Relaxed surfaces of ErRhP (Pnma)

Miller indices refer to the conventional cell with roughly a = 6.8 Å, b = 3.9 Å, c = 7.3 Å. A slab's termination, or an adsorbate's site, needn't be the most stable one. Unless it was free, the lattice is the bulk crystal's, which may come from another functional.

A (101) slab (12 Er, 12 P and 12 Rh atoms), relaxed in r2SCAN:
36
Lattice="3.9856 0 0 0 10.044 0 0 0 28.6516" pbc="T T F"
Er 0.996 6.96 7.777
Er 2.989 1.886 7.882
P 0.996 9.983 8.01
Rh 2.989 8.848 8.319
P 0.996 3.798 8.408
Rh 2.989 5.044 8.556
P 2.989 7.076 9.821
Rh 0.996 1.755 9.894
Rh 0.996 5.95 10.494
Er 2.989 3.725 10.826
Er 0.996 9.016 10.768
P 2.989 0.96 11.145
Er 2.989 6.715 12.624
P 0.996 4.694 12.67
Er 0.996 1.858 12.901
Rh 2.989 9.706 13.285
P 0.996 8.447 13.679
Rh 2.989 4.004 13.908
Rh 0.996 6.04 14.744
P 2.989 1.597 14.973
Rh 0.996 0.338 15.367
Er 2.989 8.186 15.751
Er 0.996 3.329 16.028
P 2.989 5.35 15.981
P 0.996 9.084 17.506
Er 0.996 6.319 17.826
Er 2.989 1.028 17.884
Rh 2.989 4.094 18.157
P 0.996 2.968 18.83
Rh 2.989 8.289 18.757
Rh 0.996 5 20.095
P 2.989 6.246 20.244
Rh 0.996 1.196 20.333
P 2.989 0.061 20.641
Er 0.996 8.158 20.77
Er 2.989 3.084 20.874

A (210) slab (20 Er, 20 P and 20 Rh atoms), relaxed in r2SCAN:
60
Lattice="7.5139 0 0 0 10.3906 0 0 0 27.0361" pbc="T T F"
P 4.718 0.578 7.655
P 6.552 5.773 7.655
Er 6.028 3.047 7.851
Er 5.243 8.242 7.851
Rh 7.008 0.183 8.632
Rh 4.263 5.378 8.632
Rh 3.257 2.259 8.713
Rh 0.5 7.454 8.713
P 0.875 2.084 8.78
Er 1.488 4.761 8.83
P 2.882 7.279 8.78
Er 2.268 9.956 8.83
P 4.588 3.54 10.159
P 6.683 8.736 10.159
Er 5.125 0.725 10.464
Er 6.145 5.921 10.464
Rh 7.083 2.93 10.802
Rh 4.187 8.126 10.802
Rh 0.481 0.041 11.273
Rh 3.276 5.237 11.273
Er 2.279 2.348 11.415
Er 1.478 7.544 11.415
P 0.886 4.76 11.715
P 2.871 9.955 11.715
P 6.664 1.379 12.747
P 4.606 6.574 12.747
Er 5.168 3.739 12.938
Er 6.103 8.935 12.938
Rh 4.219 0.792 13.356
Rh 7.052 5.987 13.356
Rh 0.462 3.186 13.681
Rh 3.295 8.381 13.681
Er 1.411 0.238 14.098
Er 2.346 5.434 14.098
P 2.907 2.599 14.289
P 0.849 7.794 14.289
P 6.628 4.413 15.321
P 4.643 9.608 15.321
Er 6.036 1.629 15.621
Er 5.235 6.824 15.621
Rh 4.238 3.936 15.763
Rh 7.033 9.132 15.763
Rh 3.326 1.047 16.234
Rh 0.431 6.243 16.234
Er 1.368 3.252 16.572
Er 2.389 8.448 16.572
P 0.831 0.437 16.877
P 2.926 5.633 16.877
Er 6.025 4.412 18.206
Er 5.245 9.608 18.206
Rh 7.014 1.719 18.323
P 4.632 1.894 18.256
Rh 4.256 6.914 18.323
P 6.639 7.089 18.256
Rh 3.251 3.795 18.404
Rh 0.506 8.99 18.404
Er 2.271 0.931 19.185
Er 1.486 6.126 19.185
P 0.961 3.4 19.381
P 2.796 8.595 19.381

A (201) slab (16 Er, 16 P and 16 Rh atoms), relaxed in r2SCAN:
48
Lattice="3.9856 0 0 0 16.4395 0 0 0 26.6268" pbc="T T F"
Er 0.996 1.798 7.722
P 0.996 15.07 7.651
Rh 2.989 16.163 7.912
Er 0.996 9.556 8.287
Rh 0.996 12.612 8.302
P 0.996 4.597 8.831
P 2.989 11.323 8.772
Rh 2.989 3.393 8.858
Er 2.989 6.532 9.173
Er 2.989 14.106 9.589
P 2.989 1.224 9.724
Rh 0.996 16.322 9.922
P 0.996 8.09 10.55
Rh 2.989 9.536 10.696
Er 0.996 11.7 10.955
Rh 0.996 5.698 11.085
Er 0.996 2.791 11.171
P 0.996 14.524 11.654
P 2.989 4.622 12.093
Er 2.989 0.016 12.239
Er 2.989 7.374 12.566
Rh 2.989 13.465 12.583
P 2.989 10.88 12.848
Rh 0.996 9.607 12.977
Rh 2.989 2.666 13.65
P 0.996 1.393 13.779
Rh 0.996 15.248 14.043
Er 0.996 4.899 14.06
Er 0.996 12.257 14.388
P 0.996 7.651 14.534
P 2.989 14.189 14.972
Rh 2.989 6.575 15.542
Er 2.989 9.482 15.455
Er 2.989 0.573 15.672
Rh 0.996 2.738 15.931
P 2.989 4.184 16.076
Rh 2.989 12.39 16.704
P 0.996 11.049 16.903
Er 0.996 14.607 17.038
Er 0.996 5.741 17.454
P 2.989 7.676 17.795
Rh 0.996 8.881 17.769
P 0.996 0.95 17.855
Er 2.989 2.717 18.34
Rh 2.989 16.101 18.325
Rh 0.996 12.549 18.715
Er 2.989 10.475 18.905
P 2.989 13.643 18.976
